Relaxed structures from a DFT study of the reaction Si3H8(g) + H* → Si2H5* + SiH4(g) (exchange with a surface group; the molecule's Si atom gives one of its own H atoms to the leaving group, and takes the surface's) at a surface Si atom at a step's edge on H-covered Si(001)-2×1 with unrebonded SB steps

They can include metastable forms and reference structures, such as a clean host or a free molecule. Learned potentials proposed many of the starting structures, and made any amorphous part.

A slab (H108Si207), relaxed in r2SCAN+rVV10 with the first 128 atoms held:
315
Lattice="15.3748 0 0 0 30.7495 0 0 0 27.5" pbc="T T F"
H 1.922 0.789 6
H 5.766 0.789 6
H 9.609 0.789 6
H 13.453 0.789 6
H 1.922 3.055 6
H 5.766 3.055 6
H 9.609 3.055 6
H 13.453 3.055 6
H 1.922 4.633 6
H 5.766 4.633 6
H 9.609 4.633 6
H 13.453 4.633 6
H 1.922 6.899 6
H 5.766 6.899 6
H 9.609 6.899 6
H 13.453 6.899 6
H 1.922 8.476 6
H 5.766 8.476 6
H 9.609 8.476 6
H 13.453 8.476 6
H 1.922 10.742 6
H 5.766 10.742 6
H 9.609 10.742 6
H 13.453 10.742 6
H 1.922 12.32 6
H 5.766 12.32 6
H 9.609 12.32 6
H 13.453 12.32 6
H 1.922 14.586 6
H 5.766 14.586 6
H 9.609 14.586 6
H 13.453 14.586 6
H 1.922 16.164 6
H 5.766 16.164 6
H 9.609 16.164 6
H 13.453 16.164 6
H 1.922 18.43 6
H 5.766 18.43 6
H 9.609 18.43 6
H 13.453 18.43 6
H 1.922 20.007 6
H 5.766 20.007 6
H 9.609 20.007 6
H 13.453 20.007 6
H 1.922 22.273 6
H 5.766 22.273 6
H 9.609 22.273 6
H 13.453 22.273 6
H 1.922 23.851 6
H 5.766 23.851 6
H 9.609 23.851 6
H 13.453 23.851 6
H 1.922 26.117 6
H 5.766 26.117 6
H 9.609 26.117 6
H 13.453 26.117 6
H 1.922 27.695 6
H 5.766 27.695 6
H 9.609 27.695 6
H 13.453 27.695 6
H 1.922 29.961 6
H 5.766 29.961 6
H 9.609 29.961 6
H 13.453 29.961 6
Si 1.922 1.922 6.968
Si 5.766 1.922 6.968
Si 9.609 1.922 6.968
Si 13.453 1.922 6.968
Si 1.922 5.766 6.968
Si 5.766 5.766 6.968
Si 9.609 5.766 6.968
Si 13.453 5.766 6.968
Si 1.922 9.609 6.968
Si 5.766 9.609 6.968
Si 9.609 9.609 6.968
Si 13.453 9.609 6.968
Si 1.922 13.453 6.968
Si 5.766 13.453 6.968
Si 9.609 13.453 6.968
Si 13.453 13.453 6.968
Si 1.922 17.297 6.968
Si 5.766 17.297 6.968
Si 9.609 17.297 6.968
Si 13.453 17.297 6.968
Si 1.922 21.14 6.968
Si 5.766 21.14 6.968
Si 9.609 21.14 6.968
Si 13.453 21.14 6.968
Si 1.922 24.984 6.968
Si 5.766 24.984 6.968
Si 9.609 24.984 6.968
Si 13.453 24.984 6.968
Si 1.922 28.828 6.968
Si 5.766 28.828 6.968
Si 9.609 28.828 6.968
Si 13.453 28.828 6.968
Si 0 1.922 8.327
Si 3.844 1.922 8.327
Si 7.687 1.922 8.327
Si 11.531 1.922 8.327
Si 0 5.766 8.327
Si 3.844 5.766 8.327
Si 7.687 5.766 8.327
Si 11.531 5.766 8.327
Si 0 9.609 8.327
Si 3.844 9.609 8.327
Si 7.687 9.609 8.327
Si 11.531 9.609 8.327
Si 0 13.453 8.327
Si 3.844 13.453 8.327
Si 7.687 13.453 8.327
Si 11.531 13.453 8.327
Si 0 17.297 8.327
Si 3.844 17.297 8.327
Si 7.687 17.297 8.327
Si 11.531 17.297 8.327
Si 0 21.14 8.327
Si 3.844 21.14 8.327
Si 7.687 21.14 8.327
Si 11.531 21.14 8.327
Si 0 24.984 8.327
Si 3.844 24.984 8.327
Si 7.687 24.984 8.327
Si 11.531 24.984 8.327
Si 0 28.828 8.327
Si 3.844 28.828 8.327
Si 7.687 28.828 8.327
Si 11.531 28.828 8.327
Si 0 0.002 9.624
Si 3.844 0.002 9.624
Si 7.688 0.002 9.624
Si 11.531 0.002 9.624
Si 0.001 7.686 9.624
Si 3.844 7.685 9.624
Si 7.687 7.686 9.625
Si 11.533 7.686 9.623
Si 0.001 3.844 9.746
Si 3.843 3.844 9.746
Si 7.688 3.844 9.746
Si 11.531 3.844 9.745
Si 3.86 11.514 9.714
Si 7.67 11.514 9.714
Si 11.549 11.514 9.713
Si 15.357 11.514 9.714
Si 3.864 15.371 9.686
Si 7.666 15.371 9.686
Si 11.554 15.372 9.684
Si 15.353 15.372 9.685
Si 3.877 19.218 9.682
Si 7.653 19.218 9.682
Si 11.565 19.218 9.682
Si 15.34 19.218 9.683
Si 3.864 23.065 9.687
Si 7.667 23.065 9.686
Si 11.551 23.065 9.687
Si 15.355 23.065 9.687
Si 3.861 26.923 9.714
Si 7.67 26.923 9.714
Si 11.548 26.923 9.715
Si 15.357 26.923 9.714
Si 1.922 0.021 10.932
Si 5.766 0.006 10.932
Si 9.609 0.021 10.932
Si 13.453 0.006 10.933
Si 1.922 7.666 10.932
Si 5.764 7.68 10.935
Si 9.611 7.667 10.93
Si 13.453 7.681 10.933
Si 9.611 11.447 11.049
Si 1.92 15.331 10.99
Si 9.612 15.333 10.987
Si 1.922 19.218 10.954
Si 9.609 19.218 10.954
Si 1.922 23.109 10.995
Si 9.609 23.109 10.995
Si 1.921 11.445 11.051
Si 5.765 11.517 11.139
Si 13.453 11.518 11.14
Si 5.765 15.382 11.103
Si 13.453 15.385 11.101
Si 5.765 19.217 11.125
Si 13.452 19.217 11.126
Si 5.765 23.05 11.1
Si 13.453 23.05 11.1
Si 5.766 26.918 11.14
Si 13.453 26.919 11.141
Si 1.922 26.994 11.053
Si 9.609 26.994 11.053
Si 1.922 3.845 11.155
Si 5.765 3.845 11.153
Si 9.609 3.844 11.153
Si 13.453 3.844 11.152
Si 1.918 13.388 12.328
Si 9.615 13.391 12.323
Si 1.921 17.286 12.269
Si 9.609 17.286 12.269
Si 1.922 21.15 12.268
Si 9.609 21.149 12.269
Si 1.922 25.054 12.334
Si 9.609 25.054 12.335
Si 1.922 1.832 12.417
Si 5.766 1.825 12.412
Si 9.609 1.832 12.417
Si 13.453 1.826 12.411
Si 1.924 5.858 12.419
Si 5.765 5.863 12.417
Si 9.61 5.858 12.415
Si 13.453 5.863 12.412
Si 1.921 9.489 12.397
Si 5.763 9.504 12.408
Si 9.613 9.491 12.393
Si 13.453 9.503 12.407
Si 1.922 28.95 12.399
Si 5.765 28.935 12.407
Si 9.609 28.95 12.399
Si 13.453 28.935 12.408
Si 5.763 13.475 12.5
Si 13.451 13.48 12.498
Si 5.765 17.292 12.522
Si 13.451 17.293 12.524
Si 5.765 21.141 12.522
Si 13.452 21.141 12.522
Si 5.765 24.955 12.496
Si 13.453 24.955 12.496
Si -0.001 1.21 13.628
Si 3.845 1.21 13.629
Si 7.687 1.21 13.629
Si 11.532 1.21 13.629
Si 0 6.478 13.629
Si 3.844 6.481 13.636
Si 7.689 6.478 13.63
Si 11.532 6.479 13.629
Si 0.001 8.89 13.623
Si 3.841 8.893 13.624
Si 7.692 8.889 13.61
Si 11.531 8.89 13.624
Si 0 29.548 13.624
Si 3.843 29.548 13.624
Si 7.688 29.548 13.624
Si 11.53 29.548 13.624
Si 0.071 13.48 13.767
Si 3.764 13.477 13.766
Si 7.767 13.479 13.755
Si 11.457 13.477 13.77
Si 0.11 17.296 13.762
Si 3.733 17.294 13.762
Si 7.798 17.291 13.761
Si 11.418 17.292 13.765
Si 0.111 21.138 13.762
Si 3.732 21.137 13.761
Si 7.797 21.135 13.762
Si 11.42 21.136 13.762
Si 0.071 24.956 13.769
Si 3.773 24.955 13.769
Si 7.758 24.954 13.769
Si 11.46 24.954 13.769
H 7.819 12.241 14.594
H 0.092 12.261 14.636
H 3.719 12.254 14.626
H 11.433 12.255 14.634
H 0.087 26.173 14.64
H 3.756 26.172 14.641
H 7.774 26.17 14.642
H 11.443 26.171 14.641
H 3.847 1.738 15.026
H 7.685 1.738 15.026
H 11.535 1.739 15.025
H 15.371 1.739 15.025
H 3.843 5.954 15.033
H 7.693 5.954 15.028
H 11.533 5.951 15.025
H 15.373 5.95 15.026
H 0.009 9.421 15.018
H 3.82 9.435 15.016
H 7.712 9.429 14.999
H 11.525 9.421 15.019
Si 0.715 15.386 14.997
Si 3.127 15.383 14.998
Si 8.4 15.379 15
Si 10.812 15.381 15.002
Si 0.718 19.217 14.98
Si 3.125 19.216 14.979
Si 8.404 19.213 14.979
Si 10.812 19.215 14.98
Si 0.716 23.048 14.996
Si 3.127 23.048 14.996
Si 8.403 23.046 14.996
Si 10.814 23.047 14.996
H 0.008 29.018 15.019
H 3.835 29.018 15.019
H 7.695 29.018 15.019
H 11.522 29.018 15.019
H 5.745 11.437 15.824
H 6.033 7.908 16.383
H 0.178 15.403 16.39
H 3.665 15.4 16.39
H 7.853 15.403 16.388
H 11.349 15.4 16.395
H 0.181 19.218 16.373
H 3.662 19.217 16.373
H 7.868 19.214 16.372
H 11.347 19.216 16.373
H 0.18 23.03 16.389
H 3.663 23.03 16.389
H 7.867 23.029 16.389
H 11.35 23.029 16.389
H 9.331 10.644 16.453
Si 6.218 11.004 17.166
H 8.807 12.865 17.231
Si 8.511 11.419 17.418
Si 5.625 8.767 17.525
H 4.155 8.645 17.701
H 5.507 11.833 18.18
H 6.291 8.262 18.754
H 8.916 11.035 18.795

A slab (H108Si207), relaxed in r2SCAN+rVV10 with the first 128 atoms held:
315
Lattice="15.3748 0 0 0 30.7495 0 0 0 27.5" pbc="T T F"
H 1.922 0.789 6
H 5.766 0.789 6
H 9.609 0.789 6
H 13.453 0.789 6
H 1.922 3.055 6
H 5.766 3.055 6
H 9.609 3.055 6
H 13.453 3.055 6
H 1.922 4.633 6
H 5.766 4.633 6
H 9.609 4.633 6
H 13.453 4.633 6
H 1.922 6.899 6
H 5.766 6.899 6
H 9.609 6.899 6
H 13.453 6.899 6
H 1.922 8.476 6
H 5.766 8.476 6
H 9.609 8.476 6
H 13.453 8.476 6
H 1.922 10.742 6
H 5.766 10.742 6
H 9.609 10.742 6
H 13.453 10.742 6
H 1.922 12.32 6
H 5.766 12.32 6
H 9.609 12.32 6
H 13.453 12.32 6
H 1.922 14.586 6
H 5.766 14.586 6
H 9.609 14.586 6
H 13.453 14.586 6
H 1.922 16.164 6
H 5.766 16.164 6
H 9.609 16.164 6
H 13.453 16.164 6
H 1.922 18.43 6
H 5.766 18.43 6
H 9.609 18.43 6
H 13.453 18.43 6
H 1.922 20.007 6
H 5.766 20.007 6
H 9.609 20.007 6
H 13.453 20.007 6
H 1.922 22.273 6
H 5.766 22.273 6
H 9.609 22.273 6
H 13.453 22.273 6
H 1.922 23.851 6
H 5.766 23.851 6
H 9.609 23.851 6
H 13.453 23.851 6
H 1.922 26.117 6
H 5.766 26.117 6
H 9.609 26.117 6
H 13.453 26.117 6
H 1.922 27.695 6
H 5.766 27.695 6
H 9.609 27.695 6
H 13.453 27.695 6
H 1.922 29.961 6
H 5.766 29.961 6
H 9.609 29.961 6
H 13.453 29.961 6
Si 1.922 1.922 6.968
Si 5.766 1.922 6.968
Si 9.609 1.922 6.968
Si 13.453 1.922 6.968
Si 1.922 5.766 6.968
Si 5.766 5.766 6.968
Si 9.609 5.766 6.968
Si 13.453 5.766 6.968
Si 1.922 9.609 6.968
Si 5.766 9.609 6.968
Si 9.609 9.609 6.968
Si 13.453 9.609 6.968
Si 1.922 13.453 6.968
Si 5.766 13.453 6.968
Si 9.609 13.453 6.968
Si 13.453 13.453 6.968
Si 1.922 17.297 6.968
Si 5.766 17.297 6.968
Si 9.609 17.297 6.968
Si 13.453 17.297 6.968
Si 1.922 21.14 6.968
Si 5.766 21.14 6.968
Si 9.609 21.14 6.968
Si 13.453 21.14 6.968
Si 1.922 24.984 6.968
Si 5.766 24.984 6.968
Si 9.609 24.984 6.968
Si 13.453 24.984 6.968
Si 1.922 28.828 6.968
Si 5.766 28.828 6.968
Si 9.609 28.828 6.968
Si 13.453 28.828 6.968
Si 0 1.922 8.327
Si 3.844 1.922 8.327
Si 7.687 1.922 8.327
Si 11.531 1.922 8.327
Si 0 5.766 8.327
Si 3.844 5.766 8.327
Si 7.687 5.766 8.327
Si 11.531 5.766 8.327
Si 0 9.609 8.327
Si 3.844 9.609 8.327
Si 7.687 9.609 8.327
Si 11.531 9.609 8.327
Si 0 13.453 8.327
Si 3.844 13.453 8.327
Si 7.687 13.453 8.327
Si 11.531 13.453 8.327
Si 0 17.297 8.327
Si 3.844 17.297 8.327
Si 7.687 17.297 8.327
Si 11.531 17.297 8.327
Si 0 21.14 8.327
Si 3.844 21.14 8.327
Si 7.687 21.14 8.327
Si 11.531 21.14 8.327
Si 0 24.984 8.327
Si 3.844 24.984 8.327
Si 7.687 24.984 8.327
Si 11.531 24.984 8.327
Si 0 28.828 8.327
Si 3.844 28.828 8.327
Si 7.687 28.828 8.327
Si 11.531 28.828 8.327
Si 0 0.002 9.624
Si 3.844 0.002 9.624
Si 7.687 0.002 9.624
Si 11.531 0.002 9.624
Si 0 7.686 9.625
Si 3.844 7.686 9.625
Si 7.687 7.686 9.625
Si 11.531 7.686 9.625
Si 0.001 3.844 9.746
Si 3.843 3.844 9.746
Si 7.688 3.844 9.746
Si 11.53 3.844 9.746
Si 3.861 11.513 9.714
Si 7.67 11.513 9.714
Si 11.549 11.513 9.713
Si 15.357 11.513 9.713
Si 3.865 15.372 9.686
Si 7.666 15.372 9.686
Si 11.554 15.373 9.683
Si 15.352 15.373 9.684
Si 3.878 19.218 9.683
Si 7.653 19.218 9.683
Si 11.565 19.218 9.683
Si 15.341 19.218 9.683
Si 3.864 23.065 9.687
Si 7.667 23.065 9.687
Si 11.551 23.065 9.687
Si 15.355 23.065 9.687
Si 3.861 26.923 9.715
Si 7.67 26.923 9.715
Si 11.548 26.923 9.715
Si 15.358 26.923 9.715
Si 1.922 0.021 10.932
Si 5.766 0.007 10.933
Si 9.609 0.021 10.932
Si 13.453 0.006 10.932
Si 1.922 7.668 10.933
Si 5.766 7.683 10.936
Si 9.609 7.668 10.933
Si 13.453 7.681 10.933
Si 9.61 11.444 11.05
Si 1.919 15.333 10.988
Si 9.612 15.334 10.986
Si 1.922 19.218 10.954
Si 9.609 19.218 10.954
Si 1.922 23.109 10.995
Si 9.609 23.109 10.995
Si 1.921 11.444 11.05
Si 5.765 11.516 11.14
Si 13.453 11.517 11.139
Si 5.765 15.381 11.103
Si 13.453 15.385 11.1
Si 5.765 19.215 11.127
Si 13.453 19.218 11.125
Si 5.765 23.049 11.1
Si 13.453 23.05 11.1
Si 5.765 26.918 11.141
Si 13.453 26.918 11.141
Si 1.922 26.993 11.053
Si 9.609 26.994 11.053
Si 1.922 3.845 11.154
Si 5.766 3.845 11.152
Si 9.609 3.845 11.154
Si 13.453 3.844 11.151
Si 1.916 13.39 12.322
Si 9.617 13.391 12.319
Si 1.921 17.286 12.269
Si 9.61 17.285 12.269
Si 1.922 21.149 12.268
Si 9.609 21.149 12.268
Si 1.922 25.054 12.335
Si 9.609 25.054 12.335
Si 1.922 1.831 12.416
Si 5.766 1.826 12.411
Si 9.609 1.831 12.416
Si 13.453 1.825 12.411
Si 1.922 5.858 12.417
Si 5.766 5.863 12.414
Si 9.609 5.858 12.417
Si 13.453 5.862 12.412
Si 1.922 9.49 12.399
Si 5.766 9.505 12.414
Si 9.61 9.49 12.399
Si 13.453 9.503 12.407
Si 1.922 28.949 12.399
Si 5.765 28.934 12.408
Si 9.609 28.95 12.399
Si 13.453 28.935 12.408
Si 5.765 13.475 12.5
Si 13.452 13.48 12.495
Si 5.765 17.29 12.524
Si 13.453 17.293 12.522
Si 5.765 21.14 12.522
Si 13.453 21.141 12.522
Si 5.765 24.954 12.496
Si 13.453 24.955 12.496
Si -0.001 1.21 13.629
Si 3.845 1.21 13.628
Si 7.687 1.21 13.629
Si 11.532 1.21 13.628
Si -0.001 6.479 13.629
Si 3.844 6.48 13.631
Si 7.687 6.479 13.631
Si 11.532 6.479 13.629
Si 0 8.89 13.624
Si 3.841 8.892 13.628
Si 7.691 8.892 13.627
Si 11.531 8.891 13.624
Si 0.001 29.548 13.624
Si 3.843 29.548 13.624
Si 7.688 29.548 13.624
Si 11.531 29.548 13.624
Si 0.071 13.477 13.764
Si 3.761 13.476 13.759
Si 7.771 13.476 13.754
Si 11.459 13.477 13.765
Si 0.109 17.294 13.762
Si 3.732 17.29 13.764
Si 7.799 17.289 13.764
Si 11.421 17.294 13.763
Si 0.111 21.137 13.761
Si 3.733 21.135 13.762
Si 7.798 21.134 13.762
Si 11.42 21.137 13.761
Si 0.071 24.955 13.769
Si 3.773 24.954 13.769
Si 7.758 24.954 13.769
Si 11.46 24.955 13.769
H 3.709 12.243 14.608
H 7.828 12.239 14.594
H 0.091 12.255 14.628
H 11.436 12.256 14.629
H 0.087 26.172 14.642
H 3.757 26.17 14.642
H 7.774 26.169 14.642
H 11.444 26.171 14.641
H 3.847 1.738 15.025
H 7.684 1.738 15.025
H 11.535 1.738 15.025
H 15.371 1.739 15.025
H 3.846 5.951 15.028
H 7.686 5.951 15.027
H 11.534 5.951 15.026
H 15.372 5.95 15.026
H 0.008 9.421 15.019
H 3.828 9.423 15.023
H 7.705 9.421 15.023
H 11.523 9.422 15.02
Si 0.711 15.382 14.997
Si 3.12 15.378 14.997
Si 8.409 15.376 14.997
Si 10.819 15.382 14.999
Si 0.717 19.215 14.98
Si 3.125 19.213 14.98
Si 8.406 19.212 14.98
Si 10.813 19.215 14.98
Si 0.716 23.047 14.996
Si 3.127 23.046 14.996
Si 8.403 23.046 14.996
Si 10.815 23.047 14.996
H 0.008 29.018 15.019
H 3.836 29.018 15.019
H 7.695 29.018 15.019
H 11.523 29.019 15.019
H 5.786 13.575 15.928
H 5.802 11.175 16.086
H 0.175 15.399 16.39
H 3.657 15.396 16.391
H 7.867 15.394 16.389
H 11.356 15.399 16.391
H 0.181 19.217 16.373
H 3.661 19.215 16.373
H 7.869 19.214 16.373
H 11.35 19.217 16.373
H 0.18 23.029 16.389
H 3.663 23.029 16.389
H 7.868 23.029 16.389
H 11.35 23.029 16.389
Si 5.827 12.432 16.883
H 8.988 12.701 17.18
H 2.697 12.662 17.363
Si 7.822 12.574 18.095
Si 3.912 12.569 18.217
H 8.004 11.358 18.928
H 7.789 13.761 18.986
H 3.79 11.374 19.09
H 3.98 13.781 19.073

A slab (H108Si207), relaxed in r2SCAN+rVV10 with the first 128 atoms held:
315
Lattice="15.3748 0 0 0 30.7495 0 0 0 27.5" pbc="T T F"
H 1.922 0.789 6
H 5.766 0.789 6
H 9.609 0.789 6
H 13.453 0.789 6
H 1.922 3.055 6
H 5.766 3.055 6
H 9.609 3.055 6
H 13.453 3.055 6
H 1.922 4.633 6
H 5.766 4.633 6
H 9.609 4.633 6
H 13.453 4.633 6
H 1.922 6.899 6
H 5.766 6.899 6
H 9.609 6.899 6
H 13.453 6.899 6
H 1.922 8.476 6
H 5.766 8.476 6
H 9.609 8.476 6
H 13.453 8.476 6
H 1.922 10.742 6
H 5.766 10.742 6
H 9.609 10.742 6
H 13.453 10.742 6
H 1.922 12.32 6
H 5.766 12.32 6
H 9.609 12.32 6
H 13.453 12.32 6
H 1.922 14.586 6
H 5.766 14.586 6
H 9.609 14.586 6
H 13.453 14.586 6
H 1.922 16.164 6
H 5.766 16.164 6
H 9.609 16.164 6
H 13.453 16.164 6
H 1.922 18.43 6
H 5.766 18.43 6
H 9.609 18.43 6
H 13.453 18.43 6
H 1.922 20.007 6
H 5.766 20.007 6
H 9.609 20.007 6
H 13.453 20.007 6
H 1.922 22.273 6
H 5.766 22.273 6
H 9.609 22.273 6
H 13.453 22.273 6
H 1.922 23.851 6
H 5.766 23.851 6
H 9.609 23.851 6
H 13.453 23.851 6
H 1.922 26.117 6
H 5.766 26.117 6
H 9.609 26.117 6
H 13.453 26.117 6
H 1.922 27.695 6
H 5.766 27.695 6
H 9.609 27.695 6
H 13.453 27.695 6
H 1.922 29.961 6
H 5.766 29.961 6
H 9.609 29.961 6
H 13.453 29.961 6
Si 1.922 1.922 6.968
Si 5.766 1.922 6.968
Si 9.609 1.922 6.968
Si 13.453 1.922 6.968
Si 1.922 5.766 6.968
Si 5.766 5.766 6.968
Si 9.609 5.766 6.968
Si 13.453 5.766 6.968
Si 1.922 9.609 6.968
Si 5.766 9.609 6.968
Si 9.609 9.609 6.968
Si 13.453 9.609 6.968
Si 1.922 13.453 6.968
Si 5.766 13.453 6.968
Si 9.609 13.453 6.968
Si 13.453 13.453 6.968
Si 1.922 17.297 6.968
Si 5.766 17.297 6.968
Si 9.609 17.297 6.968
Si 13.453 17.297 6.968
Si 1.922 21.14 6.968
Si 5.766 21.14 6.968
Si 9.609 21.14 6.968
Si 13.453 21.14 6.968
Si 1.922 24.984 6.968
Si 5.766 24.984 6.968
Si 9.609 24.984 6.968
Si 13.453 24.984 6.968
Si 1.922 28.828 6.968
Si 5.766 28.828 6.968
Si 9.609 28.828 6.968
Si 13.453 28.828 6.968
Si 0 1.922 8.327
Si 3.844 1.922 8.327
Si 7.687 1.922 8.327
Si 11.531 1.922 8.327
Si 0 5.766 8.327
Si 3.844 5.766 8.327
Si 7.687 5.766 8.327
Si 11.531 5.766 8.327
Si 0 9.609 8.327
Si 3.844 9.609 8.327
Si 7.687 9.609 8.327
Si 11.531 9.609 8.327
Si 0 13.453 8.327
Si 3.844 13.453 8.327
Si 7.687 13.453 8.327
Si 11.531 13.453 8.327
Si 0 17.297 8.327
Si 3.844 17.297 8.327
Si 7.687 17.297 8.327
Si 11.531 17.297 8.327
Si 0 21.14 8.327
Si 3.844 21.14 8.327
Si 7.687 21.14 8.327
Si 11.531 21.14 8.327
Si 0 24.984 8.327
Si 3.844 24.984 8.327
Si 7.687 24.984 8.327
Si 11.531 24.984 8.327
Si 0 28.828 8.327
Si 3.844 28.828 8.327
Si 7.687 28.828 8.327
Si 11.531 28.828 8.327
Si 0 0.002 9.624
Si 3.844 0.002 9.624
Si 7.688 0.002 9.624
Si 11.531 0.002 9.624
Si 0.001 7.686 9.624
Si 3.845 7.686 9.626
Si 7.687 7.686 9.626
Si 11.531 7.686 9.624
Si 0.001 3.844 9.746
Si 3.843 3.844 9.746
Si 7.688 3.844 9.746
Si 11.53 3.844 9.746
Si 3.861 11.513 9.714
Si 7.67 11.513 9.714
Si 11.549 11.513 9.713
Si 15.357 11.513 9.713
Si 3.865 15.372 9.686
Si 7.666 15.372 9.686
Si 11.555 15.373 9.683
Si 15.352 15.373 9.683
Si 3.878 19.218 9.683
Si 7.653 19.218 9.683
Si 11.565 19.218 9.683
Si 15.341 19.218 9.683
Si 3.864 23.065 9.687
Si 7.667 23.065 9.687
Si 11.551 23.065 9.687
Si 15.355 23.065 9.687
Si 3.861 26.923 9.715
Si 7.67 26.923 9.715
Si 11.548 26.923 9.715
Si 15.358 26.923 9.715
Si 1.922 0.021 10.932
Si 5.766 0.007 10.932
Si 9.609 0.021 10.932
Si 13.453 0.006 10.932
Si 1.923 7.668 10.933
Si 5.766 7.684 10.938
Si 9.609 7.668 10.933
Si 13.453 7.68 10.932
Si 1.921 11.445 11.05
Si 9.61 11.445 11.05
Si 1.919 15.334 10.986
Si 9.613 15.335 10.985
Si 1.922 19.217 10.955
Si 9.609 19.218 10.955
Si 1.922 23.109 10.995
Si 9.609 23.109 10.995
Si 5.766 11.516 11.141
Si 13.453 11.517 11.138
Si 5.765 15.381 11.104
Si 13.453 15.385 11.1
Si 5.765 19.214 11.128
Si 13.453 19.218 11.125
Si 5.766 23.049 11.1
Si 13.453 23.05 11.1
Si 5.766 26.918 11.141
Si 13.453 26.918 11.141
Si 1.922 26.993 11.053
Si 9.609 26.993 11.053
Si 1.922 3.845 11.154
Si 5.766 3.845 11.152
Si 9.609 3.845 11.154
Si 13.453 3.844 11.151
Si 1.915 13.391 12.319
Si 9.617 13.393 12.318
Si 1.922 17.285 12.27
Si 9.609 17.285 12.269
Si 1.922 21.149 12.269
Si 9.609 21.15 12.268
Si 1.922 25.054 12.335
Si 9.609 25.054 12.335
Si 1.922 1.831 12.416
Si 5.766 1.826 12.411
Si 9.609 1.832 12.416
Si 13.453 1.825 12.411
Si 1.922 5.858 12.417
Si 5.766 5.863 12.415
Si 9.61 5.858 12.417
Si 13.453 5.862 12.411
Si 1.922 9.49 12.4
Si 5.766 9.505 12.417
Si 9.611 9.49 12.399
Si 13.453 9.502 12.405
Si 1.922 28.949 12.399
Si 5.766 28.935 12.408
Si 9.609 28.95 12.399
Si 13.453 28.935 12.408
Si 5.765 13.474 12.501
Si 13.453 13.479 12.495
Si 5.765 17.289 12.526
Si 13.453 17.294 12.522
Si 5.765 21.139 12.523
Si 13.453 21.141 12.522
Si 5.766 24.954 12.496
Si 13.453 24.955 12.496
Si -0.001 1.21 13.629
Si 3.845 1.21 13.629
Si 7.687 1.21 13.629
Si 11.532 1.21 13.629
Si -0.001 6.478 13.629
Si 3.844 6.479 13.632
Si 7.688 6.479 13.631
Si 11.533 6.478 13.629
Si 0 8.89 13.623
Si 3.841 8.892 13.629
Si 7.692 8.891 13.628
Si 11.532 8.89 13.623
Si 0.001 29.548 13.624
Si 3.843 29.548 13.624
Si 7.688 29.548 13.624
Si 11.531 29.548 13.624
Si 0.071 13.477 13.764
Si 3.758 13.476 13.756
Si 7.773 13.477 13.753
Si 11.459 13.477 13.764
Si 0.109 17.294 13.762
Si 3.732 17.288 13.766
Si 7.799 17.288 13.765
Si 11.421 17.294 13.762
Si 0.111 21.137 13.761
Si 3.733 21.134 13.762
Si 7.798 21.135 13.762
Si 11.42 21.137 13.761
Si 0.071 24.955 13.769
Si 3.773 24.954 13.769
Si 7.758 24.954 13.769
Si 11.46 24.955 13.769
H 3.698 12.24 14.598
H 7.836 12.239 14.59
H 0.097 12.256 14.63
H 11.432 12.256 14.63
H 0.087 26.172 14.641
H 3.757 26.17 14.642
H 7.774 26.17 14.642
H 11.444 26.171 14.642
H 3.847 1.738 15.025
H 7.684 1.738 15.025
H 11.535 1.738 15.025
H 15.371 1.738 15.025
H 3.845 5.95 15.028
H 7.686 5.951 15.028
H 11.535 5.951 15.026
H 15.371 5.951 15.026
H 0.004 9.42 15.017
H 3.824 9.422 15.025
H 7.709 9.419 15.024
H 11.529 9.421 15.017
Si 0.71 15.382 14.997
Si 3.119 15.375 14.999
Si 8.411 15.375 14.998
Si 10.82 15.382 14.997
Si 0.717 19.215 14.98
Si 3.125 19.213 14.98
Si 8.406 19.213 14.98
Si 10.814 19.215 14.979
Si 0.716 23.047 14.996
Si 3.128 23.046 14.996
Si 8.403 23.046 14.996
Si 10.815 23.047 14.996
H 0.008 29.018 15.019
H 3.836 29.018 15.019
H 7.695 29.018 15.019
H 11.523 29.018 15.019
H 5.817 11.128 15.865
H 5.746 13.53 16.007
H 0.173 15.399 16.39
H 3.655 15.388 16.393
H 7.874 15.389 16.391
H 11.358 15.399 16.39
H 0.181 19.217 16.373
H 3.66 19.215 16.374
H 7.87 19.215 16.374
H 11.351 19.217 16.372
H 0.18 23.029 16.389
H 3.663 23.029 16.389
H 7.868 23.029 16.389
H 11.351 23.029 16.389
Si 5.794 12.276 16.812
H 8.955 12.373 17.208
H 2.647 12.353 17.278
Si 3.86 12.171 18.12
Si 7.756 12.296 18.084
H 3.771 10.858 18.808
H 7.844 11.062 18.905
H 7.756 13.469 18.994
H 3.89 13.242 19.147
